Relaxed crystal structures

Ca2TeI2 (R-3m), relaxed in r2SCAN+rVV10:
{"group": "R-3m", "cell": {"a": 4.478, "c": 31.876}, "sites": [["Ca", "6c", 0, 0, 0.3912], ["Te", "3a", 0, 0, 0], ["I", "6c", 0, 0, 0.2203]]}

CaI2 (P-3m1), relaxed in r2SCAN+rVV10:
{"group": "P-3m1", "cell": {"a": 4.468, "c": 6.973}, "sites": [["Ca", "1a", 0, 0, 0], ["I", "2d", "1/3", "2/3", 0.2541]]}

KCaI3 (Cmcm), relaxed in r2SCAN+rVV10:
{"group": "Cmcm", "cell": {"a": 4.537, "b": 14.975, "c": 11.579}, "sites": [["Ca", "4a", 0, 0, 0], ["K", "4c", 0, 0.2508, 0.25], ["I", "4c", 0, 0.9272, 0.25], ["I", "8f", 0, 0.638, 0.0574]]}

Li4TeI2 (R-3m), relaxed in r2SCAN+rVV10:
{"group": "R-3m", "cell": {"a": 4.59, "c": 32.197}, "sites": [["Li", "6c", 0, 0, 0.3057], ["Li", "6c", 0, 0, 0.0897], ["Te", "3a", 0, 0, 0], ["I", "6c", 0, 0, 0.2205]]}

Na4TeI2 (R-3m), relaxed in r2SCAN+rVV10:
{"group": "R-3m", "cell": {"a": 5.253, "c": 31.887}, "sites": [["Na", "6c", 0, 0, 0.3076], ["Na", "6c", 0, 0, 0.1048], ["Te", "3a", 0, 0, 0], ["I", "6c", 0, 0, 0.2133]]}

Cs2CaI4 (I4/mmm), relaxed in r2SCAN+rVV10:
{"group": "I4/mmm", "cell": {"a": 6.052, "c": 19.061}, "sites": [["Ca", "2a", 0, 0, 0], ["Cs", "4e", 0, 0, 0.3607], ["I", "4c", 0, 0.5, 0], ["I", "4e", 0, 0, 0.1632]]}

Cs2CaTe2 (P-3m1), relaxed in r2SCAN+rVV10:
{"group": "P-3m1", "cell": {"a": 5.109, "c": 9.644}, "sites": [["Ca", "1a", 0, 0, 0], ["Te", "2d", "1/3", "2/3", 0.1651], ["Cs", "2d", "2/3", "1/3", 0.3678]]}

Cs3TeI (P21/m), relaxed in r2SCAN+rVV10:
{"group": "P2_1/m", "cell": {"a": 11.194, "b": 6.37, "c": 7.822, "beta": 91.5}, "sites": [["Cs", "2e", 0.2849, 0.25, 0.0059], ["Te", "2e", 0.5984, 0.25, 0.2119], ["I", "2e", 0.9203, 0.25, 0.7971], ["Cs", "2e", 0.9154, 0.25, 0.2992], ["Cs", "2e", 0.5729, 0.25, 0.6965]]}

Cs3TeI (P21/m), relaxed in r2SCAN+rVV10:
{"group": "P2_1/m", "cell": {"a": 10.035, "b": 5.95, "c": 9.282, "beta": 110.27}, "sites": [["Cs", "2e", 0.2862, 0.25, -0.0432], ["Te", "2e", 0.6844, 0.25, 0.3147], ["I", "2e", 0.8726, 0.25, 0.8786], ["Cs", "2e", 0.071, 0.25, 0.3534], ["Cs", "2e", 0.5092, 0.25, 0.6343]]}

TlCaI3 (Cmcm), relaxed in r2SCAN+rVV10:
{"group": "Cmcm", "cell": {"a": 4.613, "b": 18.297, "c": 11.517}, "sites": [["Ca", "4a", 0, 0, 0], ["Tl", "4c", 0, 0.2908, 0.25], ["I", "4c", 0, 0.9526, 0.25], ["I", "8f", 0, 0.1589, 0.0453]]}

TlCaI3 (Cmcm), relaxed in r2SCAN+rVV10:
{"group": "Cmcm", "cell": {"a": 4.523, "b": 14.877, "c": 11.573}, "sites": [["Ca", "4a", 0, 0, 0], ["Tl", "4c", 0, 0.2541, 0.25], ["I", "4c", 0, 0.9278, 0.25], ["I", "8f", 0, 0.6392, 0.0544]]}

Li4TeI2 (P-3m1), relaxed in r2SCAN+rVV10:
{"group": "P-3m1", "cell": {"a": 4.555, "c": 10.613}, "sites": [["Te", "1a", 0, 0, 0], ["I", "2d", "1/3", "2/3", 0.3345], ["Li", "2d", "2/3", "1/3", 0.088], ["Li", "2c", 0, 0, 0.2729]]}

CaTe (Fm-3m), relaxed in r2SCAN+rVV10:
{"group": "Fm-3m", "cell": {"a": 6.348}, "sites": [["Ca", "4a", 0, 0, 0], ["Te", "4b", 0.5, 0.5, 0.5]]}
